Relaxed crystal structures

HgF2 (Pnma), relaxed in PBE:
{"group": "Pnma", "cell": {"a": 5.944, "b": 3.884, "c": 7.707}, "sites": [["Hg", "4c", 0.257, 0.25, 0.086], ["F", "4c", 0.3807, 0.25, 0.3936], ["F", "4c", 1.0195, 0.25, 0.6381]]}

HgF2 (P-62m), relaxed in PBE:
{"group": "P-62m", "cell": {"a": 6.21, "c": 3.665}, "sites": [["Hg", "1b", 0, 0, 0.5], ["Hg", "2c", "1/3", "2/3", 0], ["F", "3f", 0.2638, 0, 0], ["F", "3g", 0.5999, 0, 0.5]]}

HgF2 (P63/mmc), relaxed in PBE:
{"group": "P6_3/mmc", "cell": {"a": 3.912, "c": 6.236}, "sites": [["Hg", "2c", "1/3", "2/3", 0.25], ["F", "2a", 0, 0, 0], ["F", "2d", "1/3", "2/3", 0.75]]}

HgF2 (I41/amd), relaxed in PBE:
{"group": "I4_1/amd", "origin": 2, "cell": {"a": 5.104, "c": 10.849}, "sites": [["Hg", "4a", 0, 0.75, 0.125], ["F", "8e", 0, 0.25, 0.0642]]}

CaF2 (I41/amd), relaxed in PBE:
{"group": "I4_1/amd", "origin": 2, "cell": {"a": 4.383, "c": 11.598}, "sites": [["Ca", "4a", 0, 0.75, 0.125], ["F", "8e", 0, 0.25, 0.075]]}

HgF2 (P63mc), relaxed in PBE:
{"group": "P6_3mc", "cell": {"a": 3.758, "c": 7.816}, "sites": [["Hg", "2b", "1/3", "2/3", 0.25], ["F", "2a", 0, 0, 0.3629], ["F", "2b", "1/3", "2/3", 0.622]]}

HgF2 (I4/mcm), relaxed in PBE:
{"group": "I4/mcm", "cell": {"a": 5.437, "c": 6.048}, "sites": [["Hg", "4a", 0, 0, 0.25], ["F", "8h", 0.2134, 0.7134, 0]]}

HgF2 (P4/nmm), relaxed in PBE:
{"group": "P4/nmm", "origin": 2, "cell": {"a": 3.869, "c": 5.849}, "sites": [["Hg", "2c", 0.25, 0.25, 0.2436], ["F", "2a", 0.75, 0.25, 0], ["F", "2c", 0.25, 0.25, 0.6104]]}
